Relaxed structures from a DFT study of Pd3B (Pnma)

They can include metastable forms and reference structures, such as a clean host or a free molecule. Learned potentials proposed many of the starting structures, and made any amorphous part.

A crystal (Pd3B), relaxed in rev-vdW-DF2:
{"group": "Pnma", "cell": {"a": 5.487, "b": 7.642, "c": 4.87}, "sites": [["B", "4c", 0.1115, 0.75, 0.9352], ["Pd", "4c", 0.0383, 0.25, 0.6572], ["Pd", "8d", 0.1801, 0.0713, 0.1748]]}
